Relaxed structures from a DFT study of a Si vacancy near the interface of SiO2 on Si(001) under 1.5% biaxial tension

They can include metastable forms and reference structures, such as a clean host or a free molecule. Learned potentials proposed many of the starting structures, and made any amorphous part.

A periodic cell (H6O69Si132, charge +1, net moment 1 μB), relaxed in r2SCAN:
207
Lattice="11.0519 0 0 0 11.0519 0 0.5807 0.1501 29.684" pbc="T T T"
O 2.854 8.3 0.166
O 8.451 2.722 0.268
Si 4.45 4.165 0.646
Si 1.696 7.199 0.616
Si 3.976 9.435 0.629
Si 1.304 1.269 0.708
Si 9.292 9.226 0.71
Si 7.353 1.588 0.773
Si 7.581 7.481 0.754
Si 9.568 3.797 0.856
Si 2.866 5.487 1.851
Si 8.44 5.58 1.95
Si 0.088 8.311 1.95
Si 5.666 8.31 1.913
Si 5.75 2.797 2.041
Si 2.854 11.051 1.965
Si 8.421 10.988 2.058
Si 0.051 2.625 2.164
Si 4.293 6.849 3.242
Si 4.286 1.378 3.295
Si 1.509 4.122 3.293
Si 9.857 6.865 3.342
Si 1.466 9.68 3.33
Si 7.077 4.204 3.373
Si 6.95 9.687 3.366
Si 9.775 1.252 3.483
Si 2.895 2.75 4.647
Si 2.891 8.249 4.601
Si 8.4 8.261 4.643
Si 8.414 2.746 4.709
Si 0.159 5.486 4.69
Si 5.635 5.52 4.688
Si 5.615 11.062 4.713
Si 0.135 10.98 4.781
Si 1.522 1.366 6.032
Si 7.017 1.377 6.05
Si 4.267 4.115 6.026
Si 9.821 4.105 6.036
Si 1.536 6.881 6.01
Si 7.027 6.896 6.021
Si 4.238 9.634 6.004
Si 9.768 9.604 6.058
Si 8.407 5.485 7.346
Si 5.639 2.738 7.391
Si 11.19 2.726 7.39
Si 2.898 5.501 7.376
Si 11.173 8.229 7.369
Si 5.638 8.275 7.364
Si 2.879 11.018 7.366
Si 8.4 11.022 7.386
Si 4.267 1.331 8.718
Si 9.792 1.347 8.736
Si 1.525 4.104 8.724
Si 7.036 4.115 8.721
Si 9.785 6.844 8.7
Si 4.279 6.884 8.731
Si 1.49 9.636 8.705
Si 7.005 9.648 8.733
Si 11.158 5.462 10.038
Si 8.392 8.224 10.032
Si 2.924 2.727 10.066
Si 8.396 2.724 10.082
Si 5.67 5.496 10.073
Si 2.877 8.273 10.058
Si 5.621 11.019 10.097
Si 11.174 11.003 10.07
Si 1.48 6.858 11.346
Si 1.545 1.333 11.389
Si 6.982 1.369 11.442
Si 4.315 4.106 11.427
Si 9.798 4.1 11.417
Si 7.043 6.865 11.444
Si 9.749 9.604 11.366
Si 4.248 9.625 11.46
Si 11.2 2.688 12.701
Si 2.873 5.495 12.673
Si 11.123 8.195 12.686
Si 8.329 10.945 12.698
Si 8.429 5.476 12.797
Si 5.633 8.214 12.802
Si 2.908 11.057 12.814
Si 5.67 2.779 12.873
Si 9.784 1.243 13.922
Si 1.559 4.091 14.014
Si 1.399 9.611 13.975
Si 4.152 6.868 14.099
Si 9.775 6.899 14.147
Si 4.284 1.401 14.239
Si 7.157 4.109 14.249
Si 6.972 9.624 14.15
O 4.762 5.949 15.338
Si 2.86 8.376 15.326
Si 11.077 10.922 15.307
Si 8.593 2.617 15.361
Si 11.183 5.378 15.364
Si 3.098 3.047 15.482
Si 8.396 8.292 15.51
Si 5.681 11.069 15.56
O 1.113 0.909 15.977
Si 6.12 5.341 16.027
Si 1.428 6.954 16.45
Si 10.29 3.639 16.653
Si 7.427 1.161 16.794
Si 4.135 9.718 16.754
Si 9.53 9.894 16.779
O 2.442 2.766 16.995
Si 0.947 2.083 17.088
O 5.758 4.247 17.207
Si 7.16 7.151 17.172
O 8.478 11.049 17.29
H 3.231 10.582 17.566
O 0.99 7.425 17.918
H 9.854 4.069 17.994
O 7.019 2.079 18.09
O 10.064 9.13 18.133
Si 5.56 8.573 18.184
O 0.507 1.305 18.433
Si 6.532 3.581 18.485
Si 10.757 7.848 18.845
O 7.78 4.558 18.898
O 9.796 6.543 18.921
O 6.159 9.913 18.951
Si 8.205 6.14 19.069
O 4.93 7.604 19.351
O 5.513 3.429 19.712
Si 11.138 1.288 19.997
O 9.528 1.149 20.23
O 4.918 0.883 20.288
O 11.336 8.33 20.263
Si 5.81 10.591 20.396
O 0.613 2.689 20.578
O 7.868 6.529 20.609
O 0.752 10.994 20.638
Si 4.77 2.434 20.76
O 3.217 2.83 20.789
Si 4.686 7.862 20.945
O 1.76 5.046 21.083
O 7.216 11.006 21.054
O 4.986 9.444 21.221
Si 11.155 9.627 21.236
Si 8.768 0.223 21.346
O 3.163 7.408 21.252
Si 1.82 3.423 21.364
O 9.555 9.855 21.396
O 5.661 6.955 21.854
Si 2.441 6.179 22.033
Si 7.129 6.303 22.04
O 5.462 2.627 22.209
O 7.068 4.722 22.413
O 0.799 9.305 22.645
O 8.898 0.949 22.771
O 3.581 5.357 22.833
O 1.559 3.038 22.901
O 1.393 6.785 23.095
Si 6.313 3.538 23.243
O 7.862 7.104 23.23
H 2.017 3.489 23.62
Si 0.719 8.11 23.736
O 7.302 2.556 24.067
O 10.244 7.763 24.054
Si 8.23 1.229 24.21
O 5.348 4.249 24.332
Si 4.023 5.166 24.368
Si 8.784 7.334 24.541
O 7.367 10.96 24.66
O 2.781 4.351 25.036
O 4.273 6.61 25.037
O 1.455 8.574 25.081
O 9.461 1.538 25.214
O 8.874 5.918 25.337
O 5.662 8.886 25.429
O 8.206 8.547 25.463
H 2.919 10.608 25.499
Si 7.067 9.696 25.656
O 0.815 2.744 25.86
Si 4.751 7.72 26.126
Si 2.277 9.465 26.157
Si 10.373 2.264 26.333
Si 2.09 3.632 26.318
O 9.589 3.644 26.73
O 3.443 8.465 26.745
Si 9.155 5.216 26.773
O 3.224 2.696 26.986
O 5.441 4.185 27.118
O 7.022 10.354 27.141
O 5.608 6.877 27.231
O 1.666 4.814 27.321
O 1.249 10.05 27.278
O 10.615 1.13 27.486
O 5.443 1.465 27.458
O 10.365 6.066 27.472
O 7.776 5.33 27.607
Si 4.667 2.866 27.694
Si 6.182 5.468 27.813
Si 6.235 0.246 28.195
Si 11.276 10.882 28.228
Si 0.624 5.565 28.294
O 10.151 9.86 28.823
O 1.442 6.774 28.995
H 7.869 7.386 29.006
O 5.188 10.35 29.002
O 7.316 0.95 29.166
O 4.474 3.178 29.276
O 11.131 4.475 29.349
H 2.44 2.334 29.39
O 5.879 5.397 29.412
O 0.989 0.322 29.564

A periodic cell (H6O69Si132, charge +1, net moment 1 μB), relaxed in r2SCAN:
207
Lattice="11.0519 0 0 0 11.0519 0 0.5807 0.1501 29.684" pbc="T T T"
O 2.849 8.318 0.159
O 8.446 2.737 0.266
Si 4.455 4.18 0.641
Si 1.691 7.215 0.605
Si 3.976 9.451 0.616
Si 1.301 1.288 0.703
Si 9.291 9.24 0.708
Si 7.351 1.599 0.767
Si 7.579 7.495 0.75
Si 9.56 3.813 0.855
Si 2.864 5.503 1.84
Si 0.086 8.325 1.946
Si 5.663 8.327 1.906
Si 2.854 0.016 1.956
Si 5.751 2.81 2.038
Si 8.434 5.595 1.951
Si 8.42 11.002 2.056
Si 0.047 2.641 2.16
Si 4.289 6.865 3.233
Si 4.285 1.394 3.29
Si 1.507 4.14 3.285
Si 9.854 6.88 3.338
Si 1.467 9.696 3.322
Si 7.073 4.218 3.372
Si 6.946 9.701 3.361
Si 9.773 1.268 3.479
Si 2.894 2.769 4.642
Si 2.889 8.264 4.595
Si 8.396 8.276 4.64
Si 5.614 0.027 4.709
Si 8.412 2.761 4.707
Si 0.157 5.501 4.686
Si 5.63 5.536 4.682
Si 0.135 10.995 4.774
Si 1.52 1.384 6.023
Si 7.016 1.393 6.047
Si 4.261 4.138 6.025
Si 9.82 4.119 6.032
Si 1.532 6.899 6.005
Si 7.023 6.908 6.015
Si 4.237 9.65 5.998
Si 9.767 9.62 6.051
Si 8.407 5.499 7.343
Si 11.188 2.737 7.386
Si 5.64 2.762 7.384
Si 2.887 5.522 7.379
Si 11.172 8.246 7.366
Si 5.635 8.288 7.357
Si 2.877 11.036 7.358
Si 8.403 11.038 7.382
Si 4.261 1.357 8.705
Si 9.797 1.358 8.736
Si 1.513 4.118 8.723
Si 7.04 4.131 8.72
Si 4.267 6.911 8.729
Si 9.784 6.863 8.695
Si 1.482 9.665 8.699
Si 7.011 9.655 8.719
Si 11.142 5.468 10.043
Si 8.401 8.241 10.033
Si 2.91 2.737 10.063
Si 8.403 2.736 10.081
Si 5.661 5.52 10.057
Si 2.867 8.312 10.064
Si 5.636 11.044 10.064
Si 11.175 11.019 10.087
Si 1.447 6.902 11.333
Si 1.54 1.355 11.411
Si 6.999 1.359 11.425
Si 4.319 4.114 11.4
Si 9.779 4.113 11.439
Si 7.038 6.876 11.422
Si 9.756 9.614 11.384
Si 4.225 9.716 11.441
Si 2.86 5.502 12.635
Si 11.203 2.715 12.729
Si 11.105 8.201 12.731
Si 5.679 8.313 12.74
Si 8.343 10.956 12.722
Si 5.673 2.754 12.826
Si 8.392 5.49 12.813
Si 2.911 11.109 12.871
Si 4.022 7.118 13.83
Si 9.791 1.257 13.953
Si 1.523 4.17 14.019
Si 1.462 9.579 13.993
Si 7.094 4.076 14.218
Si 9.731 6.874 14.171
Si 6.973 9.652 14.193
Si 4.306 1.486 14.286
Si 11.102 10.883 15.307
Si 8.572 2.617 15.412
Si 11.194 5.468 15.395
Si 2.834 8.262 15.443
Si 3.183 3.285 15.476
Si 8.274 8.164 15.544
Si 5.675 11.099 15.607
O 4.21 4.587 15.69
O 1.12 0.884 15.995
Si 5.801 4.919 16.076
Si 10.327 3.663 16.612
Si 1.664 6.66 16.704
Si 4.118 9.716 16.749
Si 9.537 9.763 16.74
Si 7.48 1.094 16.87
O 2.481 2.839 16.915
Si 0.999 2.118 17.049
Si 6.886 6.948 17.114
O 8.52 10.944 17.238
O 6.003 3.85 17.285
H 3.189 10.574 17.54
H 9.935 4.069 17.976
O 1.025 7.304 18.056
O 10.141 9.089 18.098
Si 5.484 8.533 18.206
O 7.231 1.858 18.302
O 0.602 1.387 18.437
Si 6.73 3.365 18.641
O 9.682 6.555 18.832
Si 10.75 7.782 18.843
O 7.909 4.431 18.992
Si 8.137 6.056 19.039
O 6.154 9.836 18.978
O 4.83 7.588 19.376
O 5.671 3.306 19.837
Si 11.189 1.252 19.984
O 9.574 1.119 20.208
O 11.226 8.25 20.308
O 4.911 0.812 20.356
Si 5.827 10.531 20.424
O 7.787 6.496 20.566
O 0.768 10.909 20.561
O 0.657 2.606 20.667
Si 4.803 2.365 20.832
O 3.271 2.837 20.764
Si 4.645 7.828 20.979
O 7.244 10.977 21.036
O 1.749 4.995 21.134
Si 11.15 9.585 21.234
Si 8.788 0.235 21.341
O 3.12 7.396 21.305
O 5.013 9.393 21.27
Si 1.873 3.372 21.4
O 9.572 9.877 21.472
O 5.615 6.891 21.861
Si 7.094 6.258 22.019
Si 2.414 6.148 22.069
O 5.425 2.564 22.314
O 7.048 4.678 22.401
O 0.835 9.273 22.629
O 8.865 1.022 22.74
O 1.696 2.955 22.941
O 3.573 5.34 22.857
O 1.365 6.742 23.138
O 7.844 7.07 23.196
Si 6.303 3.523 23.283
H 2.123 3.448 23.65
Si 0.705 8.094 23.733
O 10.214 7.784 24.014
O 7.302 2.572 24.13
Si 8.235 1.244 24.206
O 5.364 4.281 24.363
Si 4.029 5.18 24.389
Si 8.763 7.326 24.504
O 7.387 10.96 24.641
O 4.266 6.636 25.037
O 2.796 4.363 25.068
O 1.414 8.557 25.095
O 9.483 1.531 25.199
O 8.876 5.916 25.311
O 8.176 8.53 25.435
O 5.645 8.914 25.433
H 2.886 10.597 25.455
Si 7.065 9.703 25.639
O 0.816 2.758 25.87
Si 4.739 7.743 26.126
Si 2.253 9.467 26.143
Si 10.372 2.272 26.326
Si 2.092 3.639 26.335
O 9.576 3.648 26.716
O 3.426 8.482 26.743
Si 9.15 5.223 26.751
O 3.22 2.695 27.004
O 5.43 4.2 27.121
O 7.033 10.368 27.125
O 5.596 6.896 27.232
O 1.67 4.819 27.341
O 1.242 10.069 27.271
O 10.605 1.147 27.49
O 5.452 1.478 27.453
O 10.362 6.07 27.452
O 7.769 5.349 27.585
Si 4.669 2.875 27.696
Si 6.177 5.486 27.804
Si 6.243 0.254 28.182
Si 11.273 10.899 28.223
Si 0.615 5.581 28.289
O 10.15 9.875 28.823
O 1.427 6.797 28.988
H 7.871 7.397 29.002
O 5.195 10.357 28.987
O 7.32 0.954 29.163
O 4.484 3.183 29.28
H 2.438 2.36 29.393
O 11.117 4.502 29.352
O 5.885 5.411 29.407
O 0.991 0.339 29.557

A periodic cell (H6O69Si132), relaxed in r2SCAN:
207
Lattice="11.0519 0 0 0 11.0519 0 0.5807 0.1501 29.684" pbc="T T T"
O 2.848 8.311 0.158
O 8.444 2.732 0.262
Si 4.453 4.177 0.646
Si 1.692 7.208 0.613
Si 3.972 9.445 0.626
Si 1.304 1.282 0.709
Si 9.293 9.239 0.71
Si 7.348 1.596 0.771
Si 7.58 7.494 0.753
Si 9.562 3.807 0.852
Si 2.865 5.498 1.849
Si 8.437 5.59 1.95
Si 5.663 8.323 1.911
Si 2.851 0.009 1.967
Si 5.748 2.807 2.042
Si 0.086 8.32 1.95
Si 8.418 10.999 2.058
Si 0.044 2.634 2.161
Si 4.292 6.861 3.242
Si 4.282 1.389 3.298
Si 1.505 4.131 3.291
Si 9.854 6.875 3.343
Si 1.464 9.689 3.333
Si 7.074 4.215 3.375
Si 6.947 9.697 3.367
Si 9.77 1.264 3.485
Si 2.889 8.258 4.604
Si 8.396 8.271 4.646
Si 2.891 2.762 4.651
Si 8.41 2.757 4.712
Si 0.157 5.496 4.691
Si 5.633 5.532 4.69
Si 5.612 11.073 4.715
Si 0.132 10.991 4.782
Si 1.519 1.376 6.035
Si 4.26 4.135 6.03
Si 9.818 4.115 6.039
Si 1.532 6.89 6.015
Si 7.027 6.903 6.026
Si 4.236 9.644 6.008
Si 7.012 1.391 6.053
Si 9.766 9.614 6.06
Si 11.186 2.735 7.393
Si 5.634 2.759 7.389
Si 2.888 5.514 7.391
Si 8.412 5.496 7.357
Si 11.172 8.239 7.374
Si 5.633 8.28 7.368
Si 2.876 11.028 7.37
Si 8.397 11.033 7.387
Si 4.262 1.353 8.713
Si 9.791 1.355 8.74
Si 1.512 4.111 8.738
Si 7.032 4.13 8.726
Si 4.267 6.903 8.745
Si 9.797 6.852 8.715
Si 1.487 9.647 8.713
Si 7.006 9.653 8.729
Si 8.397 8.233 10.033
Si 2.912 2.732 10.075
Si 8.393 2.733 10.082
Si 5.66 5.51 10.078
Si 11.165 5.473 10.073
Si 2.868 8.299 10.083
Si 5.618 11.034 10.072
Si 11.171 11.011 10.08
Si 1.533 1.337 11.412
Si 6.984 1.356 11.422
Si 4.297 4.117 11.426
Si 9.772 4.113 11.436
Si 1.508 6.856 11.392
Si 7.024 6.9 11.438
Si 9.756 9.606 11.379
Si 4.246 9.685 11.458
Si 11.189 2.703 12.711
Si 2.957 5.552 12.739
Si 11.118 8.189 12.709
Si 8.331 10.949 12.702
Si 5.661 2.753 12.825
Si 8.364 5.478 12.803
Si 5.612 8.268 12.771
Si 2.905 11.083 12.864
Si 9.779 1.243 13.932
Si 1.549 4.129 13.981
Si 1.466 9.532 14.015
Si 9.715 6.896 14.143
Si 6.956 9.635 14.147
Si 7.044 4.109 14.225
Si 4.456 6.759 14.176
Si 4.285 1.463 14.279
Si 8.526 2.624 15.343
Si 11.154 5.395 15.329
Si 2.998 8.236 15.314
Si 11.077 10.86 15.277
Si 3.115 3.204 15.511
Si 8.266 8.198 15.528
Si 5.669 11.082 15.575
O 4.062 4.5 15.804
Si 5.643 5.133 15.896
O 1.078 0.865 15.983
Si 1.449 6.924 16.428
Si 10.256 3.64 16.597
Si 4.115 9.711 16.746
Si 9.493 9.809 16.722
Si 7.442 1.134 16.816
Si 0.917 2.088 17.037
O 2.4 2.787 16.954
Si 6.906 6.982 17.095
O 6.016 4.073 17.17
O 8.494 11.001 17.237
H 3.161 10.57 17.505
H 9.854 4.074 17.948
O 0.979 7.375 17.898
O 10.086 9.124 18.093
O 7.149 1.968 18.2
Si 5.525 8.557 18.181
O 0.497 1.356 18.418
Si 6.655 3.493 18.51
O 9.709 6.56 18.832
Si 10.727 7.815 18.792
O 7.859 4.489 18.999
Si 8.13 6.109 19.017
O 6.177 9.863 18.978
O 4.855 7.615 19.359
O 5.573 3.38 19.703
Si 11.138 1.268 19.974
O 9.53 1.134 20.229
O 11.291 8.274 20.232
O 4.917 0.855 20.296
Si 5.813 10.563 20.402
O 0.627 2.635 20.623
O 7.82 6.557 20.564
O 0.741 10.944 20.569
Si 4.792 2.416 20.736
O 3.24 2.835 20.743
Si 4.653 7.86 20.953
O 1.748 5.014 21.105
O 7.211 10.993 21.077
O 4.977 9.435 21.246
Si 11.141 9.586 21.184
Si 8.769 0.206 21.338
O 3.131 7.405 21.283
Si 1.847 3.387 21.363
O 9.549 9.836 21.386
O 5.629 6.941 21.855
Si 2.422 6.16 22.043
Si 7.11 6.306 21.999
O 5.446 2.623 22.207
O 7.063 4.725 22.384
O 0.801 9.271 22.593
O 8.912 0.928 22.769
O 3.574 5.347 22.837
O 1.647 2.982 22.907
O 1.371 6.754 23.114
Si 6.314 3.542 23.217
O 7.851 7.101 23.199
H 2.095 3.459 23.613
Si 0.706 8.104 23.708
O 7.311 2.563 24.04
O 10.227 7.782 24.035
Si 8.231 1.232 24.193
O 5.365 4.258 24.323
Si 4.036 5.167 24.364
Si 8.766 7.34 24.509
O 7.359 10.973 24.658
O 2.802 4.351 25.048
O 4.279 6.615 25.028
O 1.439 8.591 25.05
O 9.457 1.547 25.207
O 8.869 5.929 25.318
O 8.182 8.548 25.439
O 5.644 8.904 25.431
H 2.916 10.61 25.48
Si 7.056 9.706 25.646
O 0.812 2.756 25.856
Si 4.738 7.729 26.118
Si 2.262 9.47 26.133
Si 10.368 2.276 26.323
Si 2.089 3.64 26.318
O 9.583 3.658 26.716
O 3.42 8.464 26.727
Si 9.149 5.23 26.754
O 3.213 2.7 27
O 5.429 4.196 27.112
O 7.018 10.361 27.134
O 5.594 6.889 27.229
O 1.659 4.827 27.314
O 1.235 10.059 27.253
O 10.608 1.144 27.478
O 5.441 1.474 27.452
O 10.359 6.078 27.458
O 7.766 5.345 27.585
Si 4.663 2.875 27.694
Si 6.174 5.479 27.804
Si 6.232 0.253 28.19
Si 11.276 10.896 28.216
Si 0.614 5.576 28.287
O 10.154 9.877 28.822
O 1.432 6.783 28.992
H 7.87 7.397 29.004
O 5.182 10.358 28.994
O 7.312 0.957 29.162
O 4.482 3.186 29.275
O 11.117 4.484 29.336
H 2.447 2.359 29.407
O 5.881 5.405 29.404
O 1.008 0.339 29.538

A periodic cell (H6O69Si132), relaxed in r2SCAN:
207
Lattice="11.0519 0 0 0 11.0519 0 0.5807 0.1501 29.684" pbc="T T T"
O 2.848 8.296 0.158
O 8.444 2.714 0.263
Si 4.447 4.167 0.647
Si 1.69 7.195 0.615
Si 3.973 9.429 0.623
Si 1.298 1.265 0.717
Si 9.284 9.221 0.707
Si 7.345 1.581 0.77
Si 7.574 7.473 0.752
Si 9.559 3.791 0.855
Si 2.858 5.482 1.849
Si 0.078 8.302 1.947
Si 5.658 8.3 1.91
Si 5.741 2.787 2.037
Si 8.429 5.569 1.951
Si 2.848 11.039 1.966
Si 8.41 10.979 2.056
Si 0.042 2.619 2.165
Si 4.284 6.837 3.242
Si 4.279 1.367 3.295
Si 1.503 4.113 3.292
Si 9.849 6.854 3.34
Si 1.458 9.665 3.33
Si 7.066 4.189 3.373
Si 6.941 9.674 3.365
Si 9.766 1.24 3.481
Si 2.886 2.736 4.647
Si 2.879 8.229 4.602
Si 8.389 8.245 4.642
Si 8.401 2.728 4.709
Si 0.148 5.472 4.689
Si 5.62 5.5 4.688
Si 5.605 11.046 4.712
Si 0.123 10.963 4.779
Si 1.512 1.349 6.026
Si 4.253 4.099 6.035
Si 9.809 4.086 6.031
Si 1.523 6.861 6.015
Si 7.015 6.872 6.013
Si 4.228 9.614 6
Si 7.005 1.357 6.052
Si 9.758 9.584 6.059
Si 8.395 5.463 7.341
Si 5.627 2.717 7.394
Si 11.175 2.702 7.383
Si 2.874 5.477 7.39
Si 5.624 8.245 7.355
Si 11.16 8.207 7.375
Si 2.865 10.995 7.357
Si 8.386 10.998 7.389
Si 4.253 1.3 8.711
Si 9.785 1.323 8.734
Si 1.493 4.072 8.736
Si 7.031 4.093 8.72
Si 9.771 6.815 8.702
Si 4.259 6.867 8.733
Si 1.478 9.621 8.704
Si 6.995 9.606 8.725
Si 8.381 8.19 10.039
Si 2.895 2.68 10.06
Si 8.395 2.698 10.081
Si 11.123 5.429 10.057
Si 5.652 5.471 10.061
Si 2.86 8.266 10.063
Si 5.605 10.969 10.075
Si 11.161 10.979 10.077
Si 1.458 6.838 11.333
Si 1.524 1.295 11.419
Si 6.984 1.304 11.395
Si 4.286 4.067 11.388
Si 7.01 6.843 11.442
Si 9.745 9.574 11.374
Si 9.764 4.069 11.464
Si 4.239 9.611 11.475
Si 2.887 5.505 12.629
Si 11.208 2.673 12.744
Si 11.108 8.16 12.701
Si 8.325 10.914 12.701
Si 5.649 2.688 12.775
Si 8.327 5.42 12.827
Si 5.584 8.165 12.802
Si 2.9 11.027 12.858
Si 9.782 1.205 13.946
Si 1.6 4.116 13.998
Si 1.46 9.486 14.029
Si 4.342 6.6 14.117
Si 9.713 6.852 14.126
Si 6.937 9.594 14.132
Si 4.261 1.442 14.243
Si 6.991 4.017 14.224
Si 11.168 5.381 15.319
Si 3.011 8.166 15.303
Si 11.123 10.867 15.309
Si 8.533 2.594 15.356
Si 3.285 3.291 15.492
Si 8.323 8.225 15.498
Si 5.661 11.071 15.542
Si 5.354 4.844 15.796
O 1.145 0.881 15.972
Si 1.435 6.924 16.44
Si 10.287 3.621 16.586
O 5.829 6.236 16.615
Si 4.11 9.693 16.706
Si 9.52 9.829 16.732
Si 7.427 1.113 16.819
O 2.488 2.85 16.922
Si 1.013 2.127 17.007
O 5.683 3.82 17.123
Si 7 7.223 17.215
O 8.482 10.985 17.252
H 3.1 10.539 17.405
H 9.901 4.042 17.948
O 0.975 7.392 17.909
O 10.044 9.096 18.109
O 7.108 1.949 18.197
Si 5.55 8.728 18.244
O 0.579 1.413 18.405
Si 6.53 3.458 18.44
O 7.73 4.538 18.747
Si 10.722 7.808 18.81
O 9.736 6.523 18.858
Si 8.14 6.107 18.996
O 6.127 10.056 19.023
O 4.915 7.734 19.399
O 5.592 3.399 19.753
Si 11.166 1.328 19.95
O 9.553 1.206 20.21
O 11.275 8.305 20.243
O 4.841 0.913 20.412
Si 5.799 10.671 20.487
O 0.63 2.704 20.602
O 7.85 6.444 20.568
O 0.739 10.988 20.551
Si 4.766 2.487 20.798
O 3.23 2.944 20.776
Si 4.713 7.921 20.998
O 1.74 5.106 21.11
O 7.211 11.135 21.107
Si 11.123 9.638 21.17
Si 8.784 0.297 21.33
O 3.188 7.463 21.313
O 5.047 9.487 21.333
Si 1.821 3.476 21.368
O 9.53 9.906 21.353
O 5.686 6.97 21.869
Si 7.149 6.296 22.019
Si 2.449 6.224 22.056
O 5.411 2.684 22.27
O 7.084 4.731 22.451
O 0.767 9.331 22.587
O 8.946 0.996 22.774
O 3.581 5.377 22.848
O 1.58 3.074 22.906
O 1.406 6.831 23.126
O 7.93 7.114 23.176
Si 6.31 3.565 23.278
H 2.043 3.526 23.62
Si 0.728 8.175 23.717
O 7.294 2.56 24.084
O 10.269 7.818 24.097
Si 8.239 1.241 24.2
O 5.364 4.299 24.373
Si 4.023 5.19 24.381
Si 8.801 7.351 24.518
O 7.378 10.962 24.633
O 2.786 4.363 25.047
O 4.245 6.639 25.048
O 1.492 8.694 25.027
O 9.453 1.539 25.231
O 8.887 5.933 25.317
O 8.181 8.544 25.442
O 5.646 8.905 25.428
Si 7.06 9.707 25.635
H 2.968 10.684 25.567
O 0.809 2.75 25.86
Si 4.735 7.744 26.132
Si 2.292 9.525 26.161
Si 10.366 2.276 26.339
Si 2.083 3.639 26.318
O 9.584 3.661 26.723
Si 9.149 5.233 26.758
O 3.429 8.494 26.751
O 3.213 2.7 26.989
O 5.427 4.192 27.121
O 7.018 10.371 27.118
O 5.588 6.889 27.235
O 1.651 4.819 27.319
O 1.237 10.076 27.274
O 10.606 1.151 27.501
O 5.431 1.469 27.459
O 10.354 6.078 27.471
O 7.761 5.348 27.576
Si 4.657 2.871 27.696
Si 6.17 5.479 27.808
Si 6.229 0.246 28.187
Si 11.263 10.895 28.234
Si 0.61 5.569 28.294
O 10.142 9.864 28.818
O 1.433 6.774 28.992
H 7.864 7.379 29.003
O 5.189 10.341 28.991
O 7.312 0.947 29.156
O 4.463 3.183 29.275
O 11.115 4.475 29.343
H 2.438 2.322 29.395
O 5.879 5.397 29.408
O 0.977 0.322 29.571
